Relaxed structures from a DFT study of GeCl4 adsorbed on bare C54-TiSi2(001)

They can include metastable forms and reference structures, such as a clean host or a free molecule. Learned potentials proposed many of the starting structures, and made any amorphous part.

A slab (4 Cl, 1 Ge, 64 Si and 32 Ti atoms), relaxed in r2SCAN+rVV10 with the first 48 atoms held:
101
Lattice="12.5473 0 0 -1.763 12.492 0 0 0 27" pbc="T T F"
Si 4.962 0.254 5
Ti 2.242 0.781 5
Si 12.07 1.307 5
Si 9.447 1.816 5
Ti 6.727 2.342 5
Si 4.008 2.869 5
Si 1.384 3.377 5
Ti 11.212 3.904 5
Si 8.493 4.43 5
Si 5.869 4.939 5
Ti 3.15 5.465 5
Si 0.43 5.992 5
Si 10.354 6.5 5
Ti 7.635 7.027 5
Si 4.915 7.553 5
Si 2.292 8.062 5
Ti -0.428 8.588 5
Si 9.4 9.115 5
Si 6.776 9.623 5
Ti 4.057 10.15 5
Si 1.337 10.676 5
Si -1.286 11.184 5
Ti 8.542 11.711 5
Si 5.822 12.238 5
Ti 0 0 7.127
Si 9.828 0.527 7.127
Si 7.204 1.035 7.127
Ti 4.485 1.562 7.127
Si 1.765 2.088 7.127
Si 11.689 2.596 7.127
Ti 8.97 3.123 7.127
Si 6.25 3.65 7.127
Si 3.627 4.158 7.127
Ti 0.907 4.684 7.127
Si 10.735 5.211 7.127
Si 8.112 5.719 7.127
Ti 5.392 6.246 7.127
Si 2.673 6.773 7.127
Si 0.049 7.281 7.127
Ti 9.877 7.808 7.127
Si 7.157 8.334 7.127
Si 4.534 8.842 7.127
Ti 1.815 9.369 7.127
Si -0.905 9.896 7.127
Si 9.019 10.404 7.127
Ti 6.299 10.931 7.127
Si 3.58 11.457 7.127
Si 0.956 11.965 7.127
Si 8.067 2.055 9.249
Ti 2.716 3.111 9.24
Ti 8.075 9.378 9.244
Ti 4.516 12.491 9.246
Si 3.536 0.556 9.288
Si 0.924 1.06 9.29
Ti 10.746 1.561 9.32
Si 5.427 2.547 9.289
Si -0.008 3.618 9.283
Si 9.877 4.203 9.27
Ti 7.178 4.687 9.347
Si 4.483 5.186 9.251
Si 1.84 5.685 9.312
Ti -0.877 6.246 9.312
Si 8.944 6.815 9.322
Si 6.304 7.313 9.254
Ti 3.606 7.806 9.347
Si 0.907 8.309 9.287
Si 10.808 8.841 9.254
Si 5.351 9.941 9.289
Si 2.724 10.44 9.256
Ti 0.028 10.935 9.301
Si 9.87 11.437 9.251
Si 7.242 11.928 9.285
Si 11.268 0.079 11.347
Si 10.197 3.032 11.334
Si 11.095 7.666 11.343
Ti 8.575 0.745 11.389
Si 3.179 1.869 11.413
Si 7.638 3.142 11.367
Ti 4.99 3.865 11.387
Si 2.287 4.351 11.408
Si -0.345 4.836 11.366
Si 6.686 6.204 11.368
Si 4.143 6.304 11.362
Ti 5.795 8.634 11.394
Si 3.09 9.324 11.367
Si 0.524 9.496 11.378
Ti 10.37 10.145 11.398
Si 7.641 10.6 11.439
Ti 2.203 11.741 11.413
Si -0.485 12.346 11.381
Si 5.824 1.188 11.459
Ti 9.383 5.501 11.533
Ti 1.406 6.992 11.529
Si 8.495 8.209 11.465
Si 4.951 11.288 11.451
Ti 0.435 2.353 11.551
Cl 0.104 2.432 13.928
Cl 9.44 5.454 13.916
Cl 1.356 6.932 13.89
Ge -0.513 4.962 14.174
Cl -0.507 4.988 16.373

A slab (4 Cl, 1 Ge, 64 Si and 32 Ti atoms), relaxed in r2SCAN+rVV10 with the first 48 atoms held:
101
Lattice="12.5473 0 0 -1.763 12.492 0 0 0 27" pbc="T T F"
Si 4.962 0.254 5
Ti 2.242 0.781 5
Si 12.07 1.307 5
Si 9.447 1.816 5
Ti 6.727 2.342 5
Si 4.008 2.869 5
Si 1.384 3.377 5
Ti 11.212 3.904 5
Si 8.493 4.43 5
Si 5.869 4.939 5
Ti 3.15 5.465 5
Si 0.43 5.992 5
Si 10.354 6.5 5
Ti 7.635 7.027 5
Si 4.915 7.553 5
Si 2.292 8.062 5
Ti -0.428 8.588 5
Si 9.4 9.115 5
Si 6.776 9.623 5
Ti 4.057 10.15 5
Si 1.337 10.676 5
Si -1.286 11.184 5
Ti 8.542 11.711 5
Si 5.822 12.238 5
Ti 0 0 7.127
Si 9.828 0.527 7.127
Si 7.204 1.035 7.127
Ti 4.485 1.562 7.127
Si 1.765 2.088 7.127
Si 11.689 2.596 7.127
Ti 8.97 3.123 7.127
Si 6.25 3.65 7.127
Si 3.627 4.158 7.127
Ti 0.907 4.684 7.127
Si 10.735 5.211 7.127
Si 8.112 5.719 7.127
Ti 5.392 6.246 7.127
Si 2.673 6.773 7.127
Si 0.049 7.281 7.127
Ti 9.877 7.808 7.127
Si 7.157 8.334 7.127
Si 4.534 8.842 7.127
Ti 1.815 9.369 7.127
Si -0.905 9.896 7.127
Si 9.019 10.404 7.127
Ti 6.299 10.931 7.127
Si 3.58 11.457 7.127
Si 0.956 11.965 7.127
Ti 10.768 1.551 9.24
Si -0.002 3.619 9.243
Si 10.785 8.878 9.243
Ti 0.018 10.942 9.24
Si 3.564 0.511 9.256
Si 0.946 1.001 9.285
Si 8.041 2.094 9.258
Si 5.404 2.611 9.293
Ti 2.682 3.119 9.303
Si 9.899 4.119 9.33
Ti 7.187 4.679 9.305
Si 4.46 5.195 9.281
Si 1.809 5.751 9.28
Si 8.965 6.739 9.276
Si 6.319 7.279 9.307
Ti 3.6 7.812 9.292
Si 0.881 8.368 9.319
Ti 8.094 9.367 9.305
Si 5.378 9.868 9.29
Si 2.743 10.405 9.253
Si 9.842 11.492 9.283
Si 7.222 11.98 9.256
Ti 4.516 12.481 9.296
Ti 11.663 6.25 9.351
Si 7.734 3.292 11.345
Si -0.397 4.72 11.341
Si 4.123 6.411 11.339
Si 11.172 7.788 11.344
Si 8.601 7.926 11.342
Si 3.033 9.227 11.342
Si 11.23 0.321 11.427
Ti 8.481 0.785 11.398
Si 5.775 1.385 11.375
Si 3.202 1.669 11.352
Ti 0.503 2.317 11.394
Si 2.172 4.569 11.354
Si 0.449 9.742 11.441
Ti 10.295 10.189 11.39
Si 7.601 10.835 11.36
Si 5.022 11.061 11.383
Ti 2.297 11.707 11.4
Si -0.429 12.18 11.424
Si 10.342 2.723 11.459
Ti 4.909 3.906 11.545
Si 6.747 5.97 11.464
Ti 9.458 5.436 11.558
Ti 1.331 7.053 11.567
Ti 5.863 8.542 11.56
Cl 1.218 7.055 13.819
Cl 4.935 3.966 13.918
Cl 9.566 5.498 13.901
Ge 6.867 5.755 13.937
Cl 5.945 8.291 13.919

A slab (4 Cl, 1 Ge, 64 Si and 32 Ti atoms), relaxed in r2SCAN+rVV10 with the first 48 atoms held:
101
Lattice="12.5473 0 0 -1.763 12.492 0 0 0 27" pbc="T T F"
Si 4.962 0.254 5
Ti 2.242 0.781 5
Si 12.07 1.307 5
Si 9.447 1.816 5
Ti 6.727 2.342 5
Si 4.008 2.869 5
Si 1.384 3.377 5
Ti 11.212 3.904 5
Si 8.493 4.43 5
Si 5.869 4.939 5
Ti 3.15 5.465 5
Si 0.43 5.992 5
Si 10.354 6.5 5
Ti 7.635 7.027 5
Si 4.915 7.553 5
Si 2.292 8.062 5
Ti -0.428 8.588 5
Si 9.4 9.115 5
Si 6.776 9.623 5
Ti 4.057 10.15 5
Si 1.337 10.676 5
Si -1.286 11.184 5
Ti 8.542 11.711 5
Si 5.822 12.238 5
Ti 0 0 7.127
Si 9.828 0.527 7.127
Si 7.204 1.035 7.127
Ti 4.485 1.562 7.127
Si 1.765 2.088 7.127
Si 11.689 2.596 7.127
Ti 8.97 3.123 7.127
Si 6.25 3.65 7.127
Si 3.627 4.158 7.127
Ti 0.907 4.684 7.127
Si 10.735 5.211 7.127
Si 8.112 5.719 7.127
Ti 5.392 6.246 7.127
Si 2.673 6.773 7.127
Si 0.049 7.281 7.127
Ti 9.877 7.808 7.127
Si 7.157 8.334 7.127
Si 4.534 8.842 7.127
Ti 1.815 9.369 7.127
Si -0.905 9.896 7.127
Si 9.019 10.404 7.127
Ti 6.299 10.931 7.127
Si 3.58 11.457 7.127
Si 0.956 11.965 7.127
Ti 11.653 6.255 9.244
Ti 8.093 9.368 9.245
Si 9.881 11.424 9.249
Ti 4.531 12.48 9.239
Si 3.571 0.494 9.283
Si 0.908 1.08 9.269
Ti 10.756 1.564 9.347
Si 8.061 2.062 9.251
Si 5.419 2.561 9.313
Ti 2.701 3.123 9.313
Si -0.027 3.692 9.322
Si 9.882 4.19 9.255
Ti 7.184 4.684 9.347
Si 4.485 5.186 9.287
Si 1.838 5.719 9.253
Si 8.928 6.819 9.289
Si 6.301 7.318 9.256
Ti 3.606 7.812 9.3
Si 0.9 8.313 9.251
Si 10.819 8.805 9.285
Si 5.35 9.925 9.289
Si 2.739 10.429 9.29
Ti 0.013 10.93 9.321
Si 7.242 11.917 9.289
Si 2.126 4.544 11.341
Si 0.535 9.446 11.346
Si -0.536 12.402 11.333
Si 11.214 0.019 11.368
Ti 8.568 0.742 11.389
Si 5.864 1.223 11.411
Si 3.235 1.712 11.368
Si 10.262 3.08 11.369
Si 7.72 3.18 11.362
Ti 9.372 5.511 11.394
Si 6.668 6.202 11.367
Si 4.102 6.374 11.377
Ti 1.399 7.022 11.398
Si 11.218 7.476 11.439
Ti 5.781 8.619 11.414
Si 3.092 9.222 11.38
Ti 10.389 10.114 11.389
Si 4.992 11.241 11.413
Ti 0.414 2.378 11.533
Ti 4.985 3.87 11.53
Si -0.475 5.085 11.464
Si 8.527 8.165 11.451
Si 7.638 10.558 11.458
Ti 2.249 11.719 11.552
Cl 0.478 2.331 13.918
Cl 4.934 3.82 13.886
Cl 1.901 11.786 13.924
Ge 3.059 1.83 14.174
Cl 3.07 1.853 16.373

A slab (4 Cl, 1 Ge, 64 Si and 32 Ti atoms), relaxed in r2SCAN+rVV10 with the first 48 atoms held:
101
Lattice="12.5473 0 0 -1.763 12.492 0 0 0 27" pbc="T T F"
Si 4.962 0.254 5
Ti 2.242 0.781 5
Si 12.07 1.307 5
Si 9.447 1.816 5
Ti 6.727 2.342 5
Si 4.008 2.869 5
Si 1.384 3.377 5
Ti 11.212 3.904 5
Si 8.493 4.43 5
Si 5.869 4.939 5
Ti 3.15 5.465 5
Si 0.43 5.992 5
Si 10.354 6.5 5
Ti 7.635 7.027 5
Si 4.915 7.553 5
Si 2.292 8.062 5
Ti -0.428 8.588 5
Si 9.4 9.115 5
Si 6.776 9.623 5
Ti 4.057 10.15 5
Si 1.337 10.676 5
Si -1.286 11.184 5
Ti 8.542 11.711 5
Si 5.822 12.238 5
Ti 0 0 7.127
Si 9.828 0.527 7.127
Si 7.204 1.035 7.127
Ti 4.485 1.562 7.127
Si 1.765 2.088 7.127
Si 11.689 2.596 7.127
Ti 8.97 3.123 7.127
Si 6.25 3.65 7.127
Si 3.627 4.158 7.127
Ti 0.907 4.684 7.127
Si 10.735 5.211 7.127
Si 8.112 5.719 7.127
Ti 5.392 6.246 7.127
Si 2.673 6.773 7.127
Si 0.049 7.281 7.127
Ti 9.877 7.808 7.127
Si 7.157 8.334 7.127
Si 4.534 8.842 7.127
Ti 1.815 9.369 7.127
Si -0.905 9.896 7.127
Si 9.019 10.404 7.127
Ti 6.299 10.931 7.127
Si 3.58 11.457 7.127
Si 0.956 11.965 7.127
Si 0.92 1.063 9.249
Ti 2.692 3.123 9.234
Si 4.483 5.183 9.238
Ti 8.098 9.366 9.239
Si 3.55 0.561 9.316
Ti 10.745 1.562 9.342
Si 8.052 2.075 9.263
Si 5.417 2.586 9.26
Si -0.033 3.67 9.272
Si 9.889 4.183 9.26
Ti 7.197 4.68 9.312
Si 1.84 5.689 9.319
Ti 11.657 6.246 9.288
Si 8.927 6.819 9.286
Si 6.308 7.306 9.288
Ti 3.59 7.808 9.347
Si 0.915 8.288 9.272
Si 10.82 8.825 9.266
Si 5.371 9.872 9.293
Si 2.719 10.456 9.278
Ti 0.023 10.936 9.328
Si 9.867 11.44 9.253
Si 7.237 11.912 9.284
Ti 4.531 12.487 9.296
Si 4.114 6.29 11.319
Si 0.511 9.436 11.345
Si -0.497 12.418 11.346
Si 11.266 0.083 11.373
Ti 8.561 0.737 11.369
Si 5.738 1.396 11.357
Si 3.114 1.933 11.439
Ti 0.421 2.363 11.399
Si 10.239 3.072 11.394
Si 7.692 3.206 11.396
Ti 4.967 3.886 11.397
Si 2.281 4.311 11.447
Si -0.329 4.895 11.388
Ti 9.36 5.507 11.387
Si 6.668 6.08 11.373
Si 11.091 7.592 11.383
Si 8.526 8.17 11.442
Si 3.092 9.325 11.388
Ti 10.376 10.138 11.391
Si 7.684 10.587 11.443
Si 5.089 11.106 11.373
Ti 1.406 6.998 11.529
Ti 2.229 11.773 11.545
Ti 5.828 8.575 11.555
Cl 1.695 6.973 13.921
Cl 2.159 11.744 13.873
Cl 5.554 8.36 13.955
Ge 3.139 9.05 14.189
Cl 3.111 9.07 16.388

A slab (4 Cl, 1 Ge, 64 Si and 32 Ti atoms), relaxed in rev-vdW-DF2 with the first 48 atoms held:
101
Lattice="12.6175 0 0 -1.7729 12.5619 0 0 0 27.1512" pbc="T T F"
Si 4.99 0.255 5.028
Ti 2.255 0.785 5.028
Si 12.138 1.314 5.028
Si 9.5 1.826 5.028
Ti 6.765 2.355 5.028
Si 4.03 2.885 5.028
Si 1.392 3.396 5.028
Ti 11.275 3.926 5.028
Si 8.541 4.455 5.028
Si 5.902 4.967 5.028
Ti 3.168 5.496 5.028
Si 0.432 6.026 5.028
Si 10.412 6.536 5.028
Ti 7.678 7.066 5.028
Si 4.942 7.595 5.028
Si 2.305 8.107 5.028
Ti -0.43 8.636 5.028
Si 9.453 9.166 5.028
Si 6.814 9.677 5.028
Ti 4.08 10.207 5.028
Si 1.344 10.736 5.028
Si -1.293 11.247 5.028
Ti 8.59 11.777 5.028
Si 5.855 12.306 5.028
Ti 0 0 7.167
Si 9.883 0.53 7.167
Si 7.244 1.041 7.167
Ti 4.51 1.571 7.167
Si 1.775 2.1 7.167
Si 11.755 2.611 7.167
Ti 9.02 3.141 7.167
Si 6.285 3.67 7.167
Si 3.647 4.181 7.167
Ti 0.912 4.71 7.167
Si 10.795 5.24 7.167
Si 8.157 5.751 7.167
Ti 5.422 6.281 7.167
Si 2.688 6.811 7.167
Si 0.049 7.322 7.167
Ti 9.932 7.852 7.167
Si 7.197 8.381 7.167
Si 4.559 8.892 7.167
Ti 1.825 9.421 7.167
Si -0.91 9.951 7.167
Si 9.069 10.462 7.167
Ti 6.334 10.992 7.167
Si 3.6 11.521 7.167
Si 0.961 12.032 7.167
Si 3.573 0.563 9.314
Si 0.926 1.01 9.35
Si 8.131 2.063 9.328
Si 5.44 2.606 9.293
Si 9.914 4.209 9.314
Si 4.497 5.243 9.295
Si 6.347 7.333 9.293
Si 0.891 8.406 9.344
Si 10.858 8.877 9.308
Ti 8.122 9.413 9.289
Si 5.411 9.957 9.303
Si 2.736 10.497 9.295
Ti 0.038 10.992 9.285
Si 9.933 11.481 9.291
Ti 6.31 0.003 9.352
Ti 10.824 1.55 9.366
Ti 2.707 3.151 9.351
Si 0.002 3.671 9.391
Ti 7.213 4.714 9.354
Si 1.827 5.728 9.409
Ti -0.872 6.272 9.371
Si 9.016 6.826 9.362
Ti 3.617 7.861 9.382
Si 7.273 12.014 9.362
Si 11.337 0.052 11.383
Si 5.782 1.435 11.413
Si 3.197 1.797 11.447
Si 10.308 3.042 11.395
Si 7.74 3.251 11.413
Ti 5.062 3.939 11.412
Si 6.72 6.186 11.398
Si 4.155 6.373 11.42
Si 11.205 7.688 11.414
Ti 5.877 8.653 11.427
Si 3.106 9.369 11.399
Si 5.099 11.146 11.42
Ti 2.266 11.819 11.436
Si 8.577 8.148 11.471
Si 0.487 9.732 11.46
Ti 10.391 10.167 11.458
Si 7.703 10.668 11.481
Si -0.441 12.229 11.466
Ti 8.604 0.77 11.616
Ti 0.414 2.261 11.566
Si 2.402 4.433 11.621
Si -0.49 4.915 11.553
Ti 9.406 5.489 11.62
Ti 1.392 7.152 11.562
Ge 0.908 4.698 13.619
Cl 8.736 0.766 13.868
Cl 0.103 2.101 13.856
Cl 9.369 5.533 13.88
Cl 1.671 7.321 13.861

A slab (4 Cl, 1 Ge, 64 Si and 32 Ti atoms), relaxed in vdW-DF2 with the first 48 atoms held:
101
Lattice="12.8861 0 0 -1.8106 12.8293 0 0 0 27.729" pbc="T T F"
Si 5.096 0.261 5.135
Ti 2.303 0.802 5.135
Si 12.396 1.342 5.135
Si 9.702 1.865 5.135
Ti 6.909 2.405 5.135
Si 4.116 2.946 5.135
Si 1.421 3.468 5.135
Ti 11.515 4.009 5.135
Si 8.722 4.55 5.135
Si 6.028 5.072 5.135
Ti 3.235 5.613 5.135
Si 0.442 6.154 5.135
Si 10.634 6.676 5.135
Ti 7.841 7.217 5.135
Si 5.048 7.757 5.135
Si 2.354 8.28 5.135
Ti -0.44 8.82 5.135
Si 9.654 9.361 5.135
Si 6.959 9.883 5.135
Ti 4.166 10.424 5.135
Si 1.373 10.964 5.135
Si -1.321 11.486 5.135
Ti 8.773 12.027 5.135
Si 5.979 12.568 5.135
Ti 0 0 7.319
Si 10.093 0.541 7.319
Si 7.399 1.063 7.319
Ti 4.606 1.604 7.319
Si 1.813 2.144 7.319
Si 12.005 2.666 7.319
Ti 9.212 3.207 7.319
Si 6.419 3.749 7.319
Si 3.725 4.27 7.319
Ti 0.931 4.811 7.319
Si 11.025 5.352 7.319
Si 8.331 5.873 7.319
Ti 5.538 6.415 7.319
Si 2.745 6.956 7.319
Si 0.05 7.478 7.319
Ti 10.144 8.019 7.319
Si 7.35 8.559 7.319
Si 4.656 9.081 7.319
Ti 1.864 9.622 7.319
Si -0.929 10.163 7.319
Si 9.262 10.685 7.319
Ti 6.469 11.226 7.319
Si 3.677 11.766 7.319
Si 0.982 12.288 7.319
Ti 0.033 11.22 9.433
Si 3.643 0.578 9.482
Ti 11.061 1.573 9.541
Si 8.297 2.104 9.515
Si 5.556 2.65 9.468
Si 10.118 4.274 9.503
Ti 7.359 4.816 9.542
Si 4.582 5.401 9.475
Si 9.228 6.934 9.528
Si 6.489 7.471 9.469
Si 0.903 8.617 9.549
Si 11.087 9.05 9.485
Ti 8.291 9.615 9.515
Si 5.537 10.184 9.478
Si 2.794 10.709 9.481
Si 10.134 11.742 9.48
Si 7.405 12.306 9.532
Ti 6.433 0.01 9.583
Si 0.94 0.99 9.555
Ti 2.776 3.238 9.601
Si 0.05 3.746 9.631
Si 1.832 5.863 9.647
Ti -0.887 6.389 9.608
Ti 3.697 8.05 9.55
Si 11.621 0.048 11.619
Si 3.24 1.739 11.647
Si 10.481 3.076 11.606
Si 7.886 3.3 11.613
Ti 5.139 4.039 11.56
Si 6.826 6.319 11.626
Si 4.307 6.574 11.65
Si 11.456 7.902 11.636
Si 8.83 8.17 11.635
Ti 6.037 8.831 11.586
Si 3.128 9.573 11.636
Ti 10.576 10.374 11.629
Si 7.796 11.073 11.647
Ti 2.305 12.065 11.613
Si 5.812 1.526 11.654
Si 0.441 10.037 11.72
Si 5.152 11.285 11.65
Si -0.435 12.355 11.739
Ti 8.784 0.816 11.841
Ti 0.399 2.22 11.789
Si -0.568 4.837 11.822
Ti 9.608 5.577 11.831
Ti 1.446 7.383 11.79
Si 2.546 4.814 11.912
Ge 0.934 4.822 13.914
Cl 8.741 0.782 14.147
Cl 9.563 5.611 14.146
Cl 0.418 2.065 14.153
Cl 1.381 7.57 14.164

A slab (4 Cl, 1 Ge, 64 Si and 32 Ti atoms), relaxed in optB88-vdW with the first 48 atoms held:
101
Lattice="12.6778 0 0 -1.7814 12.6219 0 0 0 27.2808" pbc="T T F"
Si 5.014 0.257 5.052
Ti 2.265 0.789 5.052
Si 12.195 1.321 5.052
Si 9.545 1.835 5.052
Ti 6.797 2.366 5.052
Si 4.05 2.899 5.052
Si 1.398 3.412 5.052
Ti 11.329 3.945 5.052
Si 8.581 4.476 5.052
Si 5.93 4.99 5.052
Ti 3.183 5.522 5.052
Si 0.434 6.054 5.052
Si 10.462 6.568 5.052
Ti 7.714 7.1 5.052
Si 4.966 7.632 5.052
Si 2.316 8.146 5.052
Ti -0.433 8.677 5.052
Si 9.498 9.21 5.052
Si 6.847 9.723 5.052
Ti 4.099 10.256 5.052
Si 1.351 10.787 5.052
Si -1.299 11.3 5.052
Ti 8.631 11.833 5.052
Si 5.883 12.365 5.052
Ti 0 0 7.201
Si 9.93 0.532 7.201
Si 7.279 1.046 7.201
Ti 4.532 1.578 7.201
Si 1.783 2.11 7.201
Si 11.811 2.623 7.201
Ti 9.063 3.156 7.201
Si 6.315 3.688 7.201
Si 3.665 4.201 7.201
Ti 0.916 4.733 7.201
Si 10.847 5.265 7.201
Si 8.196 5.779 7.201
Ti 5.448 6.311 7.201
Si 2.701 6.843 7.201
Si 0.049 7.357 7.201
Ti 9.98 7.889 7.201
Si 7.231 8.421 7.201
Si 4.581 8.934 7.201
Ti 1.834 9.466 7.201
Si -0.914 9.999 7.201
Si 9.113 10.512 7.201
Ti 6.364 11.045 7.201
Si 3.617 11.576 7.201
Si 0.966 12.089 7.201
Si 5.464 2.618 9.328
Si 4.516 5.275 9.333
Si 6.377 7.366 9.331
Si 10.91 8.915 9.347
Ti 8.161 9.457 9.325
Si 5.438 10.005 9.341
Si 2.748 10.549 9.334
Ti 0.039 11.043 9.318
Si 9.979 11.536 9.331
Ti 6.34 0.005 9.403
Si 3.588 0.572 9.353
Si 0.928 1.007 9.394
Ti 10.877 1.555 9.409
Si 8.172 2.07 9.368
Ti 2.718 3.169 9.395
Si 0.008 3.688 9.439
Si 9.959 4.227 9.353
Ti 7.246 4.737 9.4
Ti -0.875 6.3 9.42
Si 9.06 6.859 9.405
Ti 3.632 7.902 9.428
Si 0.894 8.45 9.387
Si 7.309 12.069 9.405
Si 1.83 5.755 9.459
Si 11.394 0.044 11.429
Si 10.348 3.061 11.438
Ti 5.087 3.963 11.442
Si 6.743 6.224 11.444
Si 3.118 9.432 11.449
Si 5.788 1.46 11.458
Si 3.208 1.804 11.494
Si 7.779 3.25 11.456
Si 4.181 6.4 11.466
Si 11.252 7.732 11.46
Si 8.617 8.184 11.515
Ti 5.905 8.693 11.462
Si 0.486 9.783 11.507
Ti 10.435 10.212 11.498
Si 7.741 10.714 11.528
Si 5.131 11.181 11.465
Ti 2.269 11.881 11.471
Si -0.447 12.269 11.515
Ti 0.412 2.257 11.609
Si -0.501 4.912 11.603
Ti 1.4 7.198 11.603
Ti 8.645 0.772 11.66
Si 2.427 4.473 11.677
Ti 9.448 5.511 11.664
Ge 0.912 4.719 13.671
Cl 8.733 0.752 13.92
Cl 0.14 2.103 13.91
Cl 9.412 5.56 13.93
Cl 1.644 7.359 13.913

The free adsorbate (4 Cl and 1 Ge atoms), relaxed in optB88-vdW:
5
pbc="F F F"
Ge 0 0 0
Cl -0.203 1.602 -1.406
Cl -1.12 0.454 1.767
Cl 2.065 -0.247 0.508
Cl -0.742 -1.809 -0.869
